Relaxed structures from a DFT study of the reaction O-H* + Ti(NMe2)4 → O-Ti(NMe2)3* + HNMe2 (first ligand exchange) on hydroxylated anatase TiO2(001), with 4.7 terminal OH per nm²

They can include metastable forms and reference structures, such as a clean host or a free molecule. Learned potentials proposed many of the starting structures, and made any amorphous part.

A slab (C6H29N3O78Ti37), relaxed in r2SCAN+rVV10 with the first 63 atoms held:
153
Lattice="11.3252 0 0 0 11.3252 0 0 0 32.5" pbc="T T F"
H 8.209 0.358 6
H 1.219 0.565 6.51
H 5.074 3.08 6.616
O 7.602 0.597 6.709
H 11.316 2.146 6.725
O 0.296 0.587 6.818
O 3.492 0.589 6.821
H 3.692 1.567 6.768
H 7.426 2.144 6.76
O 11.254 3.138 6.788
O 4.137 3.077 6.883
O 7.269 3.125 6.881
O 0.017 5.879 7.621
O 3.733 5.895 7.627
O 7.56 5.909 7.598
O 11.28 9.149 7.622
O 3.805 9.166 7.598
O 7.571 9.197 7.658
Ti 11.31 4.165 8.206
Ti 3.755 10.856 8.22
Ti 7.536 10.867 8.233
Ti 3.772 4.221 8.28
Ti 7.527 4.213 8.252
Ti 11.322 10.812 8.269
Ti -0.001 7.499 8.414
Ti 3.772 7.538 8.405
Ti 7.549 7.511 8.417
O 9.453 11.131 8.65
O 5.666 11.151 8.643
O 1.91 3.917 8.657
O 9.411 4.004 8.693
O 5.644 4.198 8.778
O 5.663 7.532 8.775
O 9.434 7.519 8.785
O 1.884 7.566 8.78
O 1.871 10.9 8.752
O 3.765 3.738 10.233
O 7.541 3.722 10.218
O 11.323 3.737 10.187
O 7.551 11.246 10.197
O 11.315 11.25 10.237
O 3.781 11.277 10.204
O 3.774 7.502 10.328
O 7.546 7.479 10.333
O 11.324 7.494 10.337
Ti 1.874 3.714 10.639
Ti 9.431 3.734 10.633
Ti 5.655 11.305 10.639
Ti 9.438 11.298 10.65
Ti 5.659 3.75 10.664
Ti 1.887 7.501 10.727
Ti 5.658 7.518 10.728
Ti 9.437 7.51 10.728
Ti 1.89 11.271 10.658
O 1.876 1.839 11.058
O 5.665 1.846 11.06
O 9.434 1.844 11.06
O 1.883 5.615 11.093
O 5.657 5.632 11.125
O 9.435 5.617 11.103
O 1.894 9.389 11.119
O 5.66 9.404 11.093
O 9.427 9.398 11.096
O 5.663 11.299 12.632
O 9.416 11.279 12.598
O 1.895 3.727 12.671
O 5.635 3.73 12.691
O 9.434 3.722 12.685
O 1.859 7.513 12.663
O 5.685 7.517 12.698
O 9.433 7.507 12.693
O 1.884 11.293 12.661
Ti 1.871 9.418 13.039
Ti 5.683 9.419 13.035
Ti 9.423 9.401 13.037
Ti 5.682 1.85 13.111
Ti 9.401 1.826 13.074
Ti 1.868 1.871 13.094
Ti 1.869 5.623 13.088
Ti 5.68 5.598 13.122
Ti 9.433 5.579 13.127
O 3.773 9.381 13.419
O 7.551 9.433 13.445
O 11.316 9.42 13.442
O 3.753 1.797 13.54
O 11.321 1.833 13.507
O 7.537 1.882 13.515
O 0 5.592 13.541
O 3.776 5.641 13.525
O 7.546 5.616 13.583
O 9.442 1.304 14.933
O 1.893 6.079 14.975
O 1.889 9.364 14.988
O 5.653 9.442 14.981
O 9.438 9.431 14.996
O 5.64 1.616 15.065
O 1.856 1.76 15.107
O 5.626 5.778 15.118
O 9.466 5.839 15.087
Ti 3.775 9.38 15.317
Ti 7.552 9.408 15.397
Ti 11.317 9.405 15.367
Ti 3.765 1.412 15.467
Ti 7.568 1.376 15.548
Ti 11.285 1.388 15.452
Ti 0.016 6.089 15.513
Ti 3.77 6.074 15.454
Ti 7.559 6.043 15.574
O 3.822 7.749 16.123
O 3.716 11.076 16.071
O 7.522 7.754 16.165
O 11.303 7.777 16.17
O 0.077 11.056 16.153
O 7.516 10.978 16.261
O 7.871 2.492 16.777
O 10.802 2.57 16.784
O 3.338 4.852 16.81
H 9.829 2.605 16.932
H 0.015 4.041 16.919
H 7.708 3.977 16.941
O 0.357 4.981 16.882
H 3.685 3.431 16.987
H 2.37 4.876 16.974
O 7.6 4.99 16.971
O 3.829 2.412 17.067
H 5.925 10.16 18.001
H 6.125 3.382 18.456
H 4.234 10.413 18.459
H 5.403 4.972 18.698
H 7.638 0.436 18.809
H 0.662 1.412 18.759
C 5.266 10.516 18.802
Ti 4.139 1.784 18.949
H 1.694 2.839 18.88
N 5.567 0.572 19.141
C 5.665 4.037 19.206
C 1.399 1.917 19.395
C 6.933 0.742 19.59
H 1.53 10.548 19.626
N 2.55 1.067 19.65
H 5.4 9.861 19.674
H 7.129 1.784 19.838
N 4.493 3.41 19.793
H 6.432 4.252 19.961
H 3.447 5.176 20.242
H 0.903 2.209 20.33
C 2.189 11.142 20.275
H 7.122 0.132 20.483
H 3.077 10.554 20.503
C 3.784 4.249 20.725
H 2.914 3.725 21.122
H 1.651 11.32 21.215
H 4.43 4.53 21.567
